Relaxed surfaces of SrMnO2 (Pna21)

Miller indices refer to the conventional cell with roughly a = 6.1 Å, b = 7.5 Å, c = 5.7 Å. A slab's termination, or an adsorbate's site, needn't be the most stable one. Unless it was free, the lattice is the bulk crystal's, which may come from another functional.

A (100) slab (8 Mn, 16 O and 8 Sr atoms), relaxed in r2SCAN with the first 16 atoms held:
32
Lattice="5.5634 0 0 0 7.2492 0 0 0 26.6661" pbc="T T F"
Sr 2.674 4.496 10.945
O 5.166 4.665 10.98
Mn 2.736 0.965 11.223
O 4.717 0.722 11.473
O 1.935 6.527 11.948
Mn 5.517 6.284 12.198
O 2.385 2.584 12.442
Sr 5.456 2.753 12.476
O 5.166 6.209 14.225
Sr 2.674 6.378 14.19
Mn 2.736 2.659 14.468
O 4.717 2.903 14.718
O 1.935 4.346 15.193
Mn 5.517 4.59 15.443
Sr 5.456 0.872 15.721
O 2.385 1.041 15.686
Sr 2.731 5.934 7.524
O 5.037 5.857 7.828
O 4.531 2.577 8.445
Mn 2.658 2.308 8.668
O 1.962 4.082 8.687
Mn 5.49 4.221 8.889
O 2.49 0.456 9.173
Sr 5.435 0.506 9.192
Sr 2.653 4.13 17.474
O 5.272 4.081 17.493
Mn 2.708 0.597 17.777
O 4.744 0.457 17.979
Mn 5.44 5.933 17.999
O 1.749 6.202 18.221
O 2.255 2.233 18.838
Sr 5.513 2.31 19.142

A (110) slab (12 Mn, 24 O and 12 Sr atoms), relaxed in r2SCAN with the first 16 atoms held:
48
Lattice="5.5634 0 0 0 9.7298 0 0 0 28.9036" pbc="T T F"
O 2.385 2.355 12.535
Sr 5.456 2.252 12.674
Sr 2.674 9.662 12.696
O 5.166 9.559 12.834
Sr 5.456 5.818 13.837
O 2.385 5.669 13.924
Mn 2.736 3.651 14.095
O 4.717 3.636 14.444
O 1.935 8.818 14.798
Mn 5.517 9.166 14.822
Mn 2.736 7.077 15.383
O 4.717 7.425 15.407
O 1.935 2.877 15.761
Mn 5.517 2.863 16.11
O 5.166 0.844 16.281
Sr 2.674 0.695 16.368
Sr 2.725 4.87 7.931
O 5.131 4.846 8.119
O 2.515 7.176 8.257
Sr 0.014 7.173 8.423
Sr 5.445 1.432 8.854
O 2.3 1.211 9.078
Mn 2.728 8.966 9.184
O 4.732 9.045 9.596
O 1.942 4.327 10.048
Mn 5.515 4.572 10.091
Mn 2.702 2.533 10.542
O 4.702 2.833 10.533
O 1.885 8.324 10.947
O 5.195 6.246 11.279
Mn 5.496 8.313 11.327
Sr 2.656 6.122 11.418
Sr 5.506 6.6 17.431
O 2.415 6.677 17.351
Sr 2.643 4.28 17.602
O 5.188 4.194 17.65
O 2.318 0.086 18.739
Sr 5.395 0.381 18.731
Mn 2.724 7.776 19.13
O 4.705 7.923 19.276
Mn 5.326 3.879 19.641
Mn 2.574 1.68 19.807
O 1.753 3.414 19.75
O 4.404 2.171 19.856
O 1.617 6.794 20.407
Mn 5.25 6.601 20.529
O 4.972 4.908 21.321
Sr 2.471 4.902 21.417

A (320) slab (24 Mn, 48 O and 24 Sr atoms), relaxed in r2SCAN with the first 32 atoms held:
96
Lattice="5.5634 0 0 0 25.3265 0 0 0 25.3979" pbc="T T F"
O 1.935 18.604 11.415
O 5.166 16.508 11.538
Sr 2.674 10.073 11.559
Sr 2.674 16.345 11.595
O 1.935 24.619 11.604
O 5.166 9.946 11.676
Mn 5.517 24.956 11.694
Mn 2.736 3.905 11.785
Mn 5.517 18.523 11.755
Mn 2.736 22.798 11.846
Sr 5.456 6.082 11.945
O 2.385 12.482 11.864
O 4.717 23.136 11.936
O 2.385 5.919 12.002
Sr 5.456 12.355 11.981
O 4.717 3.824 12.125
O 1.935 2.828 13.273
O 5.166 0.733 13.396
Sr 2.674 19.624 13.417
Sr 2.674 0.57 13.452
O 1.935 8.843 13.462
O 5.166 19.496 13.533
Mn 5.517 2.747 13.612
Mn 5.517 9.18 13.552
Mn 2.736 13.456 13.643
Mn 2.736 7.023 13.704
O 2.385 22.033 13.722
O 4.717 7.36 13.794
Sr 5.456 15.633 13.803
Sr 5.456 21.905 13.839
O 2.385 15.47 13.86
O 4.717 13.375 13.983
Sr 2.645 15.593 7.916
Sr 2.642 22.317 7.888
O 1.87 5.834 7.97
O 2.565 12.884 8.044
O 5.173 15.656 7.98
O 1.824 24.426 7.952
Sr 5.398 12.868 8.068
O 5.024 22.502 8.085
Sr 5.473 18.048 8.303
O 2.398 18.001 8.382
Mn 5.518 24.328 8.415
Mn 0.106 5.742 8.532
O 4.648 10.675 8.518
Mn 2.738 10.965 8.504
Mn 2.389 4.246 8.775
O 4.203 4.76 9.13
O 2.044 9.417 9.379
Sr 2.623 0.421 9.643
Mn 0.019 9.362 9.649
Sr 2.853 7.159 9.665
O 5.353 7.324 9.724
O 5.133 0.386 9.778
Mn 2.7 19.44 9.766
O 2.31 2.822 10.023
Mn 2.661 13.097 10.033
O 1.817 14.878 9.991
Mn 5.452 15.373 9.964
Sr 5.312 2.792 10.081
O 4.698 19.309 10.121
O 4.585 13.612 10.169
O 2.43 21.469 10.178
Sr 5.427 21.573 10.219
Sr 2.645 10.406 15.178
O 5.212 10.51 15.22
O 1.804 18.366 15.229
Sr 2.531 3.859 15.317
O 1.917 12.67 15.277
O 5.092 3.829 15.376
Mn 2.67 16.606 15.434
O 4.599 17.1 15.407
Mn 5.443 18.882 15.365
O 2.352 6.265 15.619
Mn 5.481 12.539 15.632
Mn 2.801 22.615 15.749
O 2.572 24.653 15.673
Sr 0.072 24.818 15.73
Sr 5.404 6.231 15.755
O 4.826 22.56 16.018
O 1.422 1.89 16.266
Mn 5.172 2.404 16.622
Mn 2.889 0.908 16.865
Mn 5.519 21.013 16.894
O 1.866 21.302 16.88
Mn 2.736 7.65 16.982
O 5.18 13.977 17.016
Sr 2.691 13.931 17.095
O 2.242 9.476 17.313
Sr 2.616 19.11 17.33
O 4.653 0.815 17.426
O 4.605 7.552 17.445
O 2.391 16.323 17.418
O 5.347 19.094 17.354
Sr 5.424 9.661 17.509
Sr 5.427 16.386 17.482

A (110) slab (24 Mn, 48 O and 24 Sr atoms), relaxed in r2SCAN with the first 44 atoms held:
96
Lattice="5.5634 0 0 0 19.4596 0 0 0 30.5148" pbc="T T F"
O 4.717 9.037 12.181
O 4.717 18.767 12.181
O 1.935 4.489 12.535
O 1.935 14.219 12.535
Mn 5.517 4.837 12.559
Mn 5.517 14.567 12.559
Mn 2.736 2.748 13.12
O 4.717 3.097 13.144
Mn 2.736 12.478 13.12
O 4.717 12.826 13.144
O 1.935 8.278 13.498
O 1.935 18.008 13.498
Mn 5.517 8.264 13.847
Mn 5.517 17.993 13.847
O 5.166 6.245 14.019
O 5.166 15.975 14.019
Sr 2.674 6.096 14.106
Sr 2.674 15.826 14.106
O 2.385 2.355 15.108
O 2.385 12.085 15.108
Sr 5.456 2.252 15.247
Sr 5.456 11.982 15.247
Sr 2.674 9.662 15.268
Sr 2.674 19.392 15.268
O 5.166 9.559 15.407
O 5.166 19.289 15.407
Sr 5.456 5.818 16.409
Sr 5.456 15.548 16.409
O 2.385 5.669 16.496
O 2.385 15.399 16.496
Mn 2.736 3.651 16.668
Mn 2.736 13.38 16.668
O 4.717 3.636 17.017
O 4.717 13.366 17.017
O 1.935 8.818 17.371
Mn 5.517 9.166 17.394
O 1.935 18.547 17.371
Mn 5.517 18.896 17.394
Mn 2.736 7.077 17.956
O 4.717 7.425 17.98
Mn 2.736 16.807 17.956
O 4.717 17.155 17.98
O 1.935 2.877 18.333
O 1.935 12.607 18.333
O 1.957 0.616 7.894
Mn 0.17 0.559 8.375
O 1.841 13.129 8.928
Mn 2.466 18.649 8.97
O 1.932 4.503 9.058
O 4.331 19.05 9.113
Sr 2.834 2.366 9.26
O 5.355 2.373 9.289
Sr 2.643 10.961 9.252
Mn 5.538 13.09 9.319
O 5.11 11.137 9.415
Mn 0.112 4.264 9.592
Sr 5.422 8.231 10.061
O 2.31 8.42 10.072
Sr 2.602 14.804 10.326
O 2.363 17.329 10.35
Sr 5.319 17.268 10.413
O 5.143 14.726 10.472
Sr 2.654 5.961 10.618
O 5.214 5.835 10.67
O 2.431 1.368 11.619
Sr 5.467 1.443 11.565
O 2.437 11.121 11.692
Sr 5.534 11.185 11.754
Mn 2.72 18.833 11.835
Mn 2.737 9.145 11.916
Mn 5.518 12.5 18.599
Mn 5.502 2.811 18.68
Sr 2.753 10.459 18.76
O 5.218 10.523 18.823
O 5.213 0.817 18.896
Sr 2.685 0.741 18.95
O 2.433 15.809 19.845
Sr 5.436 15.684 19.897
O 2.361 6.918 20.043
Sr 2.536 4.376 20.102
O 5.144 4.315 20.165
Sr 5.383 6.84 20.189
O 5.092 13.225 20.442
Sr 2.641 13.413 20.454
Mn 2.894 17.38 20.923
O 2.328 10.507 21.1
Mn 2.756 8.554 21.196
O 2.573 19.271 21.226
Sr 5.425 10.683 21.263
Sr 0.053 19.279 21.255
O 1.546 2.592 21.4
Mn 5.246 2.995 21.545
O 4.714 17.141 21.457
O 4.622 8.515 21.587
Mn 2.95 1.626 22.139
O 4.737 1.569 22.621
